Relaxed surfaces of V12Ga4Ni3SN4 (R3)

Miller indices refer to the conventional cell with roughly a = 9.1 Å, c = 11.2 Å. A slab's termination, or an adsorbate's site, needn't be the most stable one. Unless it was free, the lattice is the bulk crystal's, which may come from another functional.

A (11-20) slab (12 Ga, 12 N, 9 Ni, 3 S and 36 V atoms), relaxed in r2SCAN with the first 24 atoms held:
72
Lattice="6.4563 0 0 -0.059 9.1095 0 0 0 27.6776" pbc="T T F"
N 4.053 1.174 11.856
Ga 5.983 3.923 11.856
S 2.079 7.557 11.856
V 3.485 3.063 12.239
V 4.538 8.39 12.256
V 4.086 5.716 12.643
V 2.431 0.802 12.984
V 5.66 1.536 13.007
N 2.439 4.632 13.002
N 5.658 6.906 12.993
V 0.785 5.721 13.37
V 1.359 3.098 13.699
V 0.213 8.437 13.801
Ni 2.685 7.507 13.984
N 0.856 1.21 14.147
Ga 5.295 3.899 14.252
Ga 4.3 0.063 14.757
Ni 3.579 2.346 14.912
V 2.968 4.958 14.903
V 5.087 6.472 14.897
V 1.892 0.41 15.678
V 6.202 1.917 15.672
Ga 1.182 6.787 15.709
Ni 0.562 4.464 15.822
Ga 5.883 8.469 7.242
N 3.992 5.758 7.401
S 2.2 3.051 7.525
V 4.489 3.905 7.845
V 3.54 7.581 7.839
V 4.054 1.201 8.164
N 2.451 0.019 8.329
N 5.65 2.399 8.343
V 2.413 5.352 8.454
V 5.571 6.112 8.493
V 0.805 1.207 8.658
V 1.311 7.681 9.088
V 0.264 3.855 9.17
N 0.814 5.766 9.516
Ni 2.775 2.965 9.611
Ga 5.291 8.483 9.676
Ga 4.284 4.665 10.244
V 3.008 0.404 10.298
V 5.112 1.936 10.311
Ni 3.539 6.932 10.334
Ga 1.18 2.205 11.122
V 1.841 4.999 11.107
V 6.183 6.476 11.084
Ni 0.544 9.016 11.241
S 2.116 3.002 16.434
N 4.016 5.722 16.446
Ga 5.943 8.474 16.485
V 4.574 3.839 16.835
V 3.458 7.607 16.825
V 4.136 1.166 17.214
N 5.701 2.366 17.541
N 2.461 0.099 17.56
V 2.406 5.321 17.567
V 5.621 6.092 17.616
V 0.79 1.187 17.976
V 1.335 7.661 18.308
V 0.229 3.844 18.451
Ni 2.762 2.955 18.583
N 0.808 5.759 18.66
Ga 5.232 8.545 18.99
Ni 3.627 6.81 19.322
V 2.922 0.284 19.41
V 5.089 2.022 19.364
Ga 4.365 4.527 19.515
V 1.942 5.203 20.052
V 6.111 6.395 20.057
Ga 1.268 2.306 20.332
Ni 0.68 9.03 20.268

A (01-12) slab (12 Ga, 12 N, 9 Ni, 3 S and 36 V atoms), relaxed in r2SCAN with the first 24 atoms held:
72
Lattice="6.4563 0 0 0 9.1514 0 0 0 27.4864" pbc="T T F"
V 1.889 0.4 11.835
V 6.214 1.945 11.881
Ga 0.473 4.576 11.923
Ga 1.162 6.972 11.898
Ni 5.895 8.542 12.464
Ga 2.185 2.902 12.617
N 4.017 5.722 12.632
V 4.594 3.822 12.964
V 3.488 7.623 12.958
V 4.055 1.128 13.356
N 2.433 0 13.728
V 2.37 5.363 13.715
V 5.671 6.09 13.72
N 5.63 2.292 13.764
V 0.826 1.151 14.09
V 0.283 3.816 14.471
V 1.369 7.617 14.472
Ga 5.275 8.429 14.787
Ni 2.907 3.057 14.9
N 0.799 5.713 14.905
Ni 3.771 6.704 15.506
V 3.001 0.383 15.618
S 4.377 4.576 15.557
V 5.127 1.843 15.652
Ga 0.347 9.092 7.195
Ga 1.088 2.401 7.265
V 1.664 4.898 7.452
V 6.197 6.604 7.463
Ga 2.21 7.451 7.888
Ni 5.89 4.056 8.027
N 4.02 1.146 8.292
V 3.484 2.995 8.461
V 4.584 8.444 8.567
V 4.015 5.707 8.787
V 5.726 1.59 9.046
V 2.27 0.778 9.056
N 2.422 4.549 9.177
N 5.632 6.847 9.245
V 0.846 5.751 9.579
V 1.373 3.018 9.925
V 0.268 8.415 9.901
N 0.753 1.139 10.321
Ga 5.24 3.838 10.266
Ni 2.816 7.605 10.312
Ni 3.743 2.097 10.97
V 2.979 4.951 11.046
V 5.084 6.427 11.091
S 4.315 9.078 11.055
Ga 1.191 2.39 16.425
V 1.889 4.966 16.401
Ga 0.491 0.012 16.477
V 6.262 6.534 16.457
Ni 5.906 3.95 17.067
Ga 2.207 7.486 17.136
N 4.05 1.151 17.164
V 3.508 3.041 17.514
V 4.619 8.409 17.533
V 4.112 5.678 17.866
N 2.453 4.584 18.25
N 5.685 6.868 18.309
V 2.502 0.736 18.378
V 5.622 1.578 18.391
V 0.862 5.756 18.694
V 1.376 3.006 18.925
V 0.313 8.444 18.961
N 0.861 1.141 19.268
Ni 2.711 7.418 19.419
Ga 5.532 4.004 19.638
Ni 3.79 2.278 19.893
S 4.334 9.096 19.939
V 3.147 4.827 19.983
V 4.914 6.551 20.019

A (02-21) slab (12 Ga, 12 N, 9 Ni, 3 S and 36 V atoms), relaxed in r2SCAN with the first 27 atoms held:
72
Lattice="9.1097 0 0 -4.513 7.9132 0 0 0 25.6501" pbc="T T F"
Ga -0.035 4.477 10.904
S 6.121 1.736 11.013
Ga 5.245 5.601 11.081
V 2.67 5.072 11.497
V 0.717 7.007 11.524
V 3.436 7.709 11.493
V 1.466 0.059 12.084
V 3.769 1.335 12.112
N -0.062 1.352 12.146
V 1.514 2.638 12.122
N 3.407 3.313 12.13
N -1.163 7.293 12.152
V -1.135 2.909 12.81
V 5.304 3.515 12.764
V -1.876 5.51 12.756
Ni 6.175 1 13.1
Ga 0.67 4.902 13.257
Ni 4.691 6.102 13.36
Ga 2.372 6.685 13.635
V -0.384 0.686 14.004
V 3.055 3.96 14
N 6.795 3.995 14.008
V -0.356 7.249 13.996
Ni 2.233 1.165 14.355
Ga 4.52 1.831 14.637
S -2.947 7.004 14.746
Ga 0.69 2.955 14.814
Ga 5.116 0.593 7.369
S 1.494 4.02 7.451
V 0.67 1.821 7.936
V 3.42 2.573 7.93
V -1.617 7.66 8.005
N 7.946 2.031 8.294
N 4.626 3.968 8.308
N -1.217 5.848 8.251
V 6.143 2.661 8.545
V -0.756 3.978 8.474
V 6.094 5.139 8.602
V 0.696 6.232 8.913
V 7.147 0.286 9.062
V 3.377 5.407 9.062
Ga -3.98 7.438 9.13
Ni 1.638 3.599 9.575
Ni 4.598 0.809 9.701
Ga 2.272 1.338 9.923
V -0.397 1.941 10.229
V -1.505 6.579 10.24
N 2.225 6.615 10.229
V 4.179 3.326 10.259
Ni 6.814 3.826 10.687
V 7.209 2.435 15.241
V 5.268 4.341 15.265
V -1.162 5.071 15.264
N 7.946 0.667 15.815
N -0.006 6.623 15.849
V 3.813 6.61 15.821
N 3.382 4.664 15.853
V 1.5 5.299 15.851
V 1.533 7.911 15.913
V 2.711 2.881 16.509
V 3.361 0.218 16.566
V 0.716 0.927 16.585
Ni -2.939 6.237 16.828
Ni -0.039 3.471 16.984
Ga 5.189 2.202 17.17
N 2.273 1.384 17.497
V -0.22 5.863 17.55
V 7.662 1.319 17.589
Ga -2.267 4.043 17.579
V 4.146 4.723 17.598
Ni 2.25 6.488 17.916
Ga 4.5 7.132 18.408

A (10-10) slab (16 Ga, 16 N, 12 Ni, 4 S and 48 V atoms), relaxed in r2SCAN with the first 40 atoms held:
96
Lattice="9.1514 0 0 0 11.1314 0 0 0 25.1469" pbc="T T F"
V 2.733 3.316 10.583
N 3.429 5.193 10.585
Ga 6.755 9.944 10.701
V 1.528 5.764 10.831
Ga 5.298 2.523 10.959
V 7.638 1.423 11.247
N 2.284 1.482 11.256
S 0 3.669 11.251
N 0 7 11.251
V 3.788 7.026 11.31
Ga 0 10.36 11.251
V 1.534 8.22 11.694
Ni 5.185 0.266 11.787
Ni 7.023 3.976 11.776
N 3.438 8.903 11.912
V 2.631 10.737 11.86
Ga 6.25 6.233 12.092
V 4.193 4.51 12.342
V 8 8.22 12.358
V 0.754 1.423 12.564
V 5.336 8.843 12.583
V 3.448 2.053 12.779
Ni 1.519 3.976 12.832
V 8.751 5.764 12.784
N 8.005 1.482 13.226
V 7.309 10.737 13.224
Ga 2.179 6.233 13.343
V 6.104 2.053 13.472
Ga 0.722 9.944 13.601
N 4.576 3.29 13.893
Ga 4.576 6.649 13.893
V 3.062 8.843 13.889
N 6.86 8.903 13.898
S 4.576 11.09 13.893
V 8.364 3.316 13.952
V 6.11 4.51 14.336
Ni 2.447 0.266 14.418
Ni 0.61 7.687 14.428
V 7.206 7.026 14.502
N 8.014 5.193 14.554
V 0.535 8.677 7.568
Ni 1.484 0.233 7.744
V 8.937 1.913 7.728
N 7.857 8.872 7.812
V 3.366 9.725 7.759
Ga 2.272 2.631 7.921
Ga 0.684 6.166 8.145
V 7.283 6.905 8.174
V 6.091 9.408 8.302
Ga 4.675 2.988 8.44
N 4.647 10.763 8.505
N 6.901 5.113 8.638
V 3.05 5.151 8.723
S 4.559 7.405 8.657
V 8.333 10.664 8.652
Ni 2.379 7.707 9.033
V 6.059 0.753 9.143
N 7.938 1.449 9.231
V 7.239 3.383 9.219
Ni 0.667 3.962 9.155
Ga 1.647 9.911 9.546
V 3.42 0.781 9.667
V 8.714 8.215 9.687
V 0.73 1.456 9.916
V 5.327 5.138 9.852
V 4.194 9.48 10.138
V 8.061 5.736 10.164
Ni 6.11 7.69 10.247
Ga 1.606 2.553 14.764
V 8.783 0.793 14.995
V 3.424 4.509 14.96
V 5.283 8.872 15.244
V 0.767 5.123 15.313
V 4.141 2.031 15.439
Ni 6.111 0.278 15.452
V 7.959 9.526 15.541
V 2.736 6.923 15.865
N 3.335 8.859 15.908
Ga 6.891 2.529 15.996
V 1.497 9.525 16.038
V 7.547 5.175 16.388
Ga 5.204 6.185 16.419
N 2.363 5.227 16.536
S 8.974 7.312 16.462
V 3.736 10.74 16.49
N 0.104 10.663 16.648
V 1.574 0.851 16.794
Ni 5.239 3.898 16.824
Ga 0.064 2.984 16.875
V 2.693 3.435 16.996
Ni 6.806 7.809 16.971
V 7.958 0.625 17.28
N 3.315 1.402 17.309
V 4.348 8.335 17.416
V 5.105 1.592 17.602
Ga 6.065 10.17 17.58

A (3-2-12) slab (16 Ga, 16 N, 12 Ni, 4 S and 48 V atoms), relaxed in r2SCAN with the first 38 atoms held:
96
Lattice="9.1097 0 0 -0.0418 11.1996 0 0 0 24.759" pbc="T T F"
Ni 6.877 4.569 10.413
V 5.341 2.326 10.578
N 0.062 2.36 10.595
V 1.5 7.948 10.569
N 6.869 7.956 10.604
Ga 6.779 0.116 10.656
S 2.989 1.227 10.977
V 8.393 9.204 10.973
Ga 4.59 4.85 11.079
V 0.397 0.476 11.22
N 1.163 9.831 11.26
Ga 3.884 7.203 11.51
V 1.885 5.442 11.676
V 5.674 9.172 11.675
V 7.596 2.333 11.881
V 3.047 9.761 11.94
V 6.431 6.701 12.116
V 1.135 3.021 12.153
Ga 8.419 5.025 12.203
V 4.939 0.481 12.571
N 5.703 2.34 12.555
Ni 8.974 7.303 12.71
V 3.806 2.974 12.759
Ni 7.448 10.776 12.883
Ni 2.322 0.831 13.05
N 2.314 4.217 13.242
V 6.055 4.209 13.207
V 0.744 9.787 13.216
N 4.575 9.821 13.232
Ga 2.183 7.577 13.294
V 3.838 5.465 13.611
S 7.502 8.687 13.614
Ga 0.035 1.111 13.717
N 5.718 6.092 13.898
V 4.91 7.937 13.858
Ga 8.439 3.464 14.148
V 6.439 1.703 14.313
V 1.119 5.433 14.313
V 4.821 7.796 7.537
N 5.408 9.775 7.454
V 3.629 10.413 7.616
Ni 0.099 3.595 7.699
Ga 2.426 3.858 7.916
Ni 7.557 7.047 7.865
N 2.369 0.506 8.033
N 4.723 5.971 7.971
Ni 2.355 8.202 8.046
V 5.903 0.36 8.14
V 0.895 6.222 8.085
S 7.583 4.89 8.331
Ga 0.049 8.726 8.26
V 3.826 1.7 8.441
N 5.711 2.293 8.484
V 5.039 4.194 8.58
Ga 8.387 11.103 8.656
V 6.522 9.12 8.933
V 1.203 1.729 9.042
V 3.095 6.055 9.137
V 7.57 2.328 9.273
V 1.759 10.399 9.422
V 5.684 6.771 9.562
Ga 3.898 8.805 9.674
V 0.398 4.203 9.946
N 1.177 6.052 9.946
V 8.381 6.736 10.137
Ni 4.403 11.057 10.129
Ni 2.941 3.359 10.262
V 3.021 9.786 14.521
V 7.607 5.987 14.556
V 1.888 2.953 14.794
V 5.618 10.47 14.809
Ga 3.863 1.214 14.861
V 0.327 7.966 15.188
N 1.121 9.827 15.165
Ni 4.53 3.518 15.364
V 8.332 10.416 15.413
Ni 2.949 7.127 15.524
V 5.265 5.932 15.742
Ni 6.791 8.272 15.682
V 1.529 0.514 15.815
N 0.01 6.092 15.815
N 6.923 0.453 15.868
V 8.399 1.735 16.192
S 2.871 4.918 16.218
Ga 6.791 3.855 16.297
V 0.367 4.214 16.437
Ga 4.523 8.579 16.521
V 5.641 1.514 16.749
N 1.043 2.309 16.679
V 1.756 9.175 16.847
V 2.89 2.448 16.929
V 7.613 6.278 16.984
Ga 3.724 11.018 17.135
V 1.146 6.764 17.191
V 6.374 10.4 17.245
Ga 8.428 8.707 17.574

A (3-1-21) slab (16 Ga, 16 N, 12 Ni, 4 S and 48 V atoms), relaxed in r2SCAN with the first 35 atoms held:
96
Lattice="6.4563 0 0 -0.0885 14.41 0 0 0 26.4889" pbc="T T F"
Ga 5.295 4.389 11.125
Ni 3.579 2.707 11.258
V 1.892 0.628 11.369
V 6.202 2.059 11.841
V 2.372 10.493 11.831
V 3.426 12.874 11.843
Ga 5.924 13.811 11.753
Ni 2.685 7.896 12.017
V 2.968 5.187 12.079
V 0.213 8.835 12.138
V 5.601 11.182 12.086
V 5.087 6.625 12.554
Ni 0.562 4.427 12.793
S 2.109 2.847 12.907
V 4.116 0.851 13.069
N 0.797 10.511 13.064
N 2.38 14.12 13.065
V 1.3 12.443 13.238
Ga 4.241 9.229 13.279
Ga 1.182 6.665 13.424
V 4.567 3.51 13.551
V 0.815 0.625 13.759
N 5.687 1.868 13.779
N 4.023 5.432 13.773
Ga 5.236 13.027 14.017
Ni 3.52 11.345 14.15
V 1.833 9.266 14.261
Ga 5.954 8.039 14.646
V 2.401 4.721 14.724
V 3.456 7.102 14.736
V 6.143 10.697 14.734
Ni 2.715 2.124 14.909
V 0.242 3.063 15.031
V 5.63 5.41 14.979
V 2.909 13.825 14.972
V 4.183 12.334 7.437
N 2.382 12.156 7.688
V 4.637 0.683 7.937
N 5.712 13.502 7.86
N 3.97 2.515 8.016
Ga 5.252 10.119 8.046
V 0.565 12.143 8.098
V 1.829 6.473 8.65
Ni 3.589 8.415 8.577
Ga 5.991 5.24 8.69
V 2.476 1.859 9.04
V 3.567 4.134 9.015
Ni 2.616 13.682 8.959
V 6.269 7.926 9.105
V 5.568 2.531 9.249
V 2.922 10.986 9.187
V 0.254 0.187 9.266
V 5.029 12.453 9.648
Ni 0.451 10.304 9.863
S 1.985 8.66 10.011
N 0.828 1.895 10.125
N 2.489 5.432 10.147
V 4.123 6.607 10.166
V 1.356 3.805 10.314
Ga 4.271 0.552 10.42
Ga 1.172 12.478 10.556
V 4.566 9.276 10.689
N 3.997 11.196 10.849
V 0.831 6.381 10.881
N 5.671 7.597 10.917
V 5.116 0.856 15.441
Ni 0.517 13.083 15.67
S 2.058 11.494 15.799
N 0.831 4.732 15.894
N 2.42 8.379 15.943
V 4.109 9.51 15.953
V 1.34 6.665 16.17
Ga 1.124 0.956 16.312
Ga 4.284 3.43 16.26
V 4.563 12.159 16.437
V 0.767 9.309 16.631
N 5.684 10.561 16.667
N 3.977 14.035 16.666
Ni 3.604 5.606 16.926
Ga 5.241 7.306 17.058
V 1.815 3.584 17.199
V 3.38 1.272 17.413
V 6.239 4.918 17.48
V 2.373 13.293 17.625
V 2.889 8.009 17.753
Ni 2.71 10.718 17.793
Ga 5.929 2.274 17.889
V 5.557 14.051 17.881
V 0.19 11.753 17.988
V 5.078 9.664 18.291
S 1.919 5.705 18.458
Ni 0.591 7.457 18.487
N 0.795 13.545 18.708
V 1.515 0.91 18.829
Ga 4.257 12.019 19.065
Ga 1.172 9.6 19.223

A (11-23) slab (16 Ga, 16 N, 12 Ni, 4 S and 48 V atoms), relaxed in r2SCAN with the first 38 atoms held:
96
Lattice="6.4563 0 0 -0.0295 14.4631 0 0 0 25.9474" pbc="T T F"
N 0.856 2.549 10.918
V 5.66 3.734 10.868
Ga 1.211 5.732 10.939
N 2.439 13.399 10.924
Ni 2.715 7.595 11.079
V 4.567 9.514 11.373
Ni 0.562 10.67 11.652
V 2.968 11.698 11.831
V 4.086 14.081 11.839
V 0.242 8.062 11.904
V 6.202 1.325 12.069
V 3.485 4.944 12.076
V 0.785 13.394 12.072
Ni 3.579 2.181 12.237
V 1.359 3.569 12.568
Ga 5.983 5.578 12.771
Ga 4.271 7.386 12.903
V 2.401 9.302 13.046
N 4.023 10.49 13.044
N 5.658 14.124 13.079
S 2.109 0.946 13.339
V 5.087 12.18 13.267
Ga 5.295 3.296 13.503
V 1.862 6.622 13.522
N 2.439 4.714 13.806
N 0.826 8.326 13.8
V 5.63 9.512 13.75
Ga 1.182 11.509 13.821
Ni 2.685 13.372 13.961
V 4.567 0.828 14.255
Ni 0.562 1.985 14.534
V 2.968 3.012 14.713
V 4.086 5.395 14.721
V 0.213 13.839 14.786
V 0.785 4.708 14.954
V 6.173 7.102 14.951
V 3.456 10.721 14.958
Ni 3.549 7.958 15.119
N 4.21 13.273 7.293
V 2.542 12.286 7.496
V 5.095 0.524 7.618
N 5.287 2.366 7.559
S 2.147 3.806 7.824
Ga 5.351 6.234 7.772
N 0.823 11.153 7.907
Ga 1.157 14.429 7.861
V 5.781 12.384 8.036
N 2.438 7.773 8.219
V 1.968 9.632 8.233
Ni 2.715 1.71 8.397
V 4.603 3.773 8.465
Ni 0.516 4.92 8.847
V 2.98 5.997 8.926
V 4.225 8.229 8.902
V 0.295 2.287 8.981
V 0.728 7.547 9.087
Ni 3.816 10.901 9.144
V 6.25 10.032 9.246
V 3.519 13.672 9.189
V 1.402 12.215 9.657
Ga 6.059 14.257 9.869
Ga 4.341 1.604 10.089
V 2.442 3.527 10.204
N 4.032 4.754 10.162
N 5.722 8.329 10.178
V 5.085 6.405 10.438
S 2.18 9.749 10.536
Ga 5.321 12.007 10.64
V 1.905 0.845 10.668
V 1.265 9.389 15.484
Ga 5.918 11.315 15.647
Ga 4.242 13.169 15.739
V 2.382 0.624 15.904
N 4.04 1.764 15.902
N 5.658 5.397 15.926
V 5.095 3.456 16.138
V 1.836 12.341 16.413
V 5.706 0.861 16.578
N 0.836 14.071 16.649
Ga 5.215 8.98 16.675
Ga 1.152 2.768 16.812
Ni 2.755 4.604 16.801
N 2.389 10.494 16.903
V 4.462 6.372 17.073
V 2.753 8.582 17.12
Ni 0.573 7.678 17.321
V 0.385 5.231 17.433
V 4.083 11.278 17.491
V 3.477 2.095 17.696
V 6.077 12.968 17.694
V 0.57 10.555 17.754
Ni 3.592 13.845 17.904
S 2.285 6.455 18.159
V 1.438 0.475 18.253
Ga 5.82 2.971 18.614
Ga 5.256 0.544 19.152

A (2-1-13) slab (16 Ga, 16 N, 12 Ni, 4 S and 48 V atoms), relaxed in r2SCAN with the first 34 atoms held:
96
Lattice="6.4563 0 0 0.0295 14.4631 0 0 0 25.9371" pbc="T T F"
V 6.214 3.069 10.951
Ga 2.185 4.208 11.348
V 1.889 1.588 11.394
V 4.594 5.191 11.388
V 5.671 7.581 11.391
V 2.37 6.891 11.616
V 1.369 9.268 11.624
Ga 5.275 10.138 11.667
V 5.127 12.845 11.68
V 3.001 11.449 12.107
Ni 5.895 0.827 12.309
Ga 1.191 13.622 12.266
V 4.055 2.757 12.608
N 5.63 3.99 12.629
N 0.799 7.598 12.635
V 0.283 5.66 12.82
Ni 3.771 8.727 12.893
Ga 0.503 11.356 13.044
V 3.488 0.111 13.067
N 2.433 1.804 13.317
V 0.826 3.011 13.298
N 4.047 12.667 13.356
Ni 2.907 5.074 13.466
S 4.377 6.723 13.611
V 6.244 8.846 13.833
Ga 2.215 9.986 14.23
V 1.919 7.365 14.276
V 4.624 10.968 14.27
V 5.701 13.359 14.273
V 1.369 0.582 14.506
Ga 5.275 1.452 14.549
V 2.399 12.668 14.498
V 5.127 4.159 14.562
V 3.001 2.763 14.989
Ga 0.377 14.209 7.245
N 2.267 4.483 7.472
V 3.446 3.026 7.576
V 1.223 5.934 7.621
N 3.986 1.223 7.722
Ni 2.878 7.807 7.883
S 4.27 9.565 7.977
V 6.255 11.803 8.184
Ga 2.208 12.839 8.321
V 5.696 1.786 8.519
Ga 5.379 4.429 8.52
V 2.246 1.047 8.625
V 1.893 10.256 8.641
V 4.579 14.013 8.607
V 5.012 7.128 8.848
V 1.371 3.45 8.865
V 3.032 5.552 9.117
Ga 1.06 7.887 9.323
Ni 5.93 9.587 9.45
V 4.021 11.454 9.675
N 0.761 1.771 9.759
N 5.598 12.685 9.753
Ni 3.79 3.019 10.014
V 0.29 14.318 9.952
Ga 0.473 5.593 10.135
V 3.479 8.801 10.231
V 0.804 11.724 10.442
N 3.996 6.878 10.46
N 2.422 10.523 10.459
Ni 2.858 13.749 10.556
S 4.336 0.937 10.781
Ga 1.177 4.933 15.131
Ni 5.886 6.605 15.224
V 4.071 8.534 15.5
N 5.632 9.769 15.479
N 0.793 13.371 15.517
Ni 3.722 0.125 15.756
V 0.287 11.42 15.75
Ga 0.557 2.649 15.911
V 3.486 5.902 15.945
N 4.031 4.016 16.205
N 2.407 7.576 16.195
V 0.805 8.769 16.166
Ni 2.808 10.809 16.384
V 6.3 0.209 16.779
V 4.627 2.331 17.043
V 1.951 13.056 17.043
V 5.589 4.753 17.235
V 5.012 10.131 17.272
Ga 2.245 1.269 17.395
V 2.488 3.983 17.431
V 1.367 6.252 17.359
Ga 5.491 7.457 17.61
V 3.092 8.424 17.778
Ni 6.113 12.335 17.934
V 4.395 14.24 18.026
Ga 1.125 10.396 18.11
N 0.809 4.537 18.224
S 3.893 11.941 18.29
N 5.488 1.167 18.415
V 0.185 2.67 18.379
Ni 3.728 6.003 18.378
